Relaxed structures: Fr2LiInCl6

One point defect at a time was put into Fr2LiInCl6: Cl vacancy; Fr vacancy; Li interstitial. The perfect cell has 30 atoms. Its lattice was held, and the atoms relaxed.

Fr2LiInCl6 (Fm-3m), relaxed in r2SCAN:
{"group": "Fm-3m", "cell": {"a": 10.443}, "sites": [["Cl", "24e", 0, 0, 0.2563], ["Fr", "8c", 0.25, 0.25, 0.25], ["In", "4b", 0, 0, 0.5], ["Li", "4a", 0, 0, 0]]}

Fr2LiInCl6 (Fm-3m), relaxed in PBEsol:
{"group": "Fm-3m", "cell": {"a": 10.31}, "sites": [["Cl", "24e", 0, 0, 0.2545], ["Fr", "8c", 0.25, 0.25, 0.25], ["In", "4b", 0, 0, 0.5], ["Li", "4a", 0, 0, 0]]}

A neutral Cl vacancy in Fr2LiInCl6 (Fm-3m), 30-atom cell, spin-polarized, relaxed in r2SCAN:
{"group": "Fmm2", "cell": {"a": 10.443, "b": 31.328, "c": 10.443}, "sites": [["Cl", "4a", 0, 0, 0.4048], ["Cl", "8c", 0, 0.0852, 0.1626], ["Cl", "8c", 0, 0.0859, 0.6729], ["Cl", "8c", 0, 0.1665, 0.4256], ["Cl", "8c", 0, 0.1675, 0.9119], ["Cl", "8c", 0, 0.2486, 0.6679], ["Cl", "8d", 0.2373, 0, 0.6725], ["Cl", "16e", 0.2431, 0.1672, 0.6684], ["Fr", "8b", 0.25, 0.25, 0.4182], ["Fr", "16e", 0.2468, 0.0845, 0.418], ["In", "4a", 0, 0, 0.162], ["In", "8c", 0, 0.1674, 0.669], ["Li", "4a", 0, 0, 0.6328], ["Li", "8c", 0, 0.166, 0.1662]]}

A neutral Cl vacancy in Fr2LiInCl6 (Fm-3m), 30-atom cell, spin-polarized, relaxed in PBEsol:
{"group": "Fmm2", "cell": {"a": 10.31, "b": 30.929, "c": 10.31}, "sites": [["Cl", "4a", 0, 0, 0.4073], ["Cl", "8c", 0, 0.0851, 0.6738], ["Cl", "8c", 0, 0.0856, 0.1605], ["Cl", "8c", 0, 0.1664, 0.4235], ["Cl", "8c", 0, 0.1674, 0.9136], ["Cl", "8c", 0, 0.2491, 0.6678], ["Cl", "8d", 0.237, 0, 0.6727], ["Cl", "16e", 0.245, 0.1672, 0.6681], ["Fr", "8b", 0.25, 0.25, 0.418], ["Fr", "16e", 0.2462, 0.0845, 0.4177], ["In", "4a", 0, 0, 0.1619], ["In", "8c", 0, 0.1673, 0.669], ["Li", "4a", 0, 0, 0.6347], ["Li", "8c", 0, 0.1665, 0.1667]]}

A neutral Fr vacancy in Fr2LiInCl6 (Fm-3m), 30-atom cell, spin-polarized, relaxed in r2SCAN:
{"group": "I-4m2", "cell": {"a": 7.384, "c": 31.328}, "sites": [["Cl", "4e", 0, 0, 0.0808], ["Cl", "4e", 0, 0, 0.2518], ["Cl", "4e", 0, 0, 0.4142], ["Cl", "8g", 0.2443, 0.2443, 0], ["Cl", "16j", 0.2417, 0.2445, 0.6665], ["Fr", "2d", 0, 0.5, 0.75], ["Fr", "4f", 0, 0.5, 0.0847], ["Fr", "4f", 0, 0.5, 0.5828], ["In", "2a", 0, 0, 0], ["In", "4e", 0, 0, 0.3323], ["Li", "2b", 0, 0, 0.5], ["Li", "4e", 0, 0, 0.1725]]}

A neutral Fr vacancy in Fr2LiInCl6 (Fm-3m), 30-atom cell, spin-polarized, relaxed in PBEsol:
{"group": "I-4m2", "cell": {"a": 7.29, "c": 30.929}, "sites": [["Cl", "4e", 0, 0, 0.0816], ["Cl", "4e", 0, 0, 0.2515], ["Cl", "4e", 0, 0, 0.4149], ["Cl", "8g", 0.2459, 0.2459, 0], ["Cl", "16j", 0.2432, 0.2471, 0.666], ["Fr", "2d", 0, 0.5, 0.75], ["Fr", "4f", 0, 0.5, 0.0848], ["Fr", "4f", 0, 0.5, 0.5828], ["In", "2a", 0, 0, 0], ["In", "4e", 0, 0, 0.3322], ["Li", "2b", 0, 0, 0.5], ["Li", "4e", 0, 0, 0.1715]]}

A neutral Li interstitial in Fr2LiInCl6 (Fm-3m), 30-atom cell, relaxed in r2SCAN:
{"group": "C2/m", "cell": {"a": 10.443, "b": 10.443, "c": 16.511, "beta": 108.43}, "sites": [["Cl", "4h", 0, 0.257, 0.5], ["Cl", "4i", 0.076, 0, 0.6638], ["Cl", "4i", 0.0813, 0, 0.1544], ["Cl", "4i", 0.0843, 0.5, 0.663], ["Cl", "4i", 0.0848, 0.5, 0.1704], ["Cl", "4i", 0.2306, 0, 0.0004], ["Cl", "4i", 0.2422, 0.5, 0.4982], ["Cl", "8j", 0.1669, 0.2489, 0.8356], ["Fr", "4g", 0, 0.2882, 0], ["Fr", "8j", 0.1678, 0.2502, 0.3339], ["In", "2d", 0, 0.5, 0.5], ["In", "4i", 0.1629, 0, 0.828], ["Li", "2a", 0, 0, 0], ["Li", "2c", 0, 0, 0.5], ["Li", "4i", 0.1621, 0.5, 0.8256]]}

A neutral Li interstitial in Fr2LiInCl6 (Fm-3m), 30-atom cell, relaxed in PBEsol:
{"group": "C2/m", "cell": {"a": 10.31, "b": 10.31, "c": 16.301, "beta": 108.43}, "sites": [["Cl", "4h", 0, 0.2549, 0.5], ["Cl", "4i", 0.0758, 0, 0.6629], ["Cl", "4i", 0.0822, 0, 0.1545], ["Cl", "4i", 0.0832, 0.5, 0.1703], ["Cl", "4i", 0.0847, 0.5, 0.664], ["Cl", "4i", 0.2319, 0, 0.0013], ["Cl", "4i", 0.2444, 0.5, 0.4983], ["Cl", "8j", 0.1673, 0.2504, 0.836], ["Fr", "4g", 0, 0.2889, 0], ["Fr", "8j", 0.1678, 0.2503, 0.3341], ["In", "2d", 0, 0.5, 0.5], ["In", "4i", 0.1632, 0, 0.8282], ["Li", "2a", 0, 0, 0], ["Li", "2c", 0, 0, 0.5], ["Li", "4i", 0.1624, 0.5, 0.8259]]}
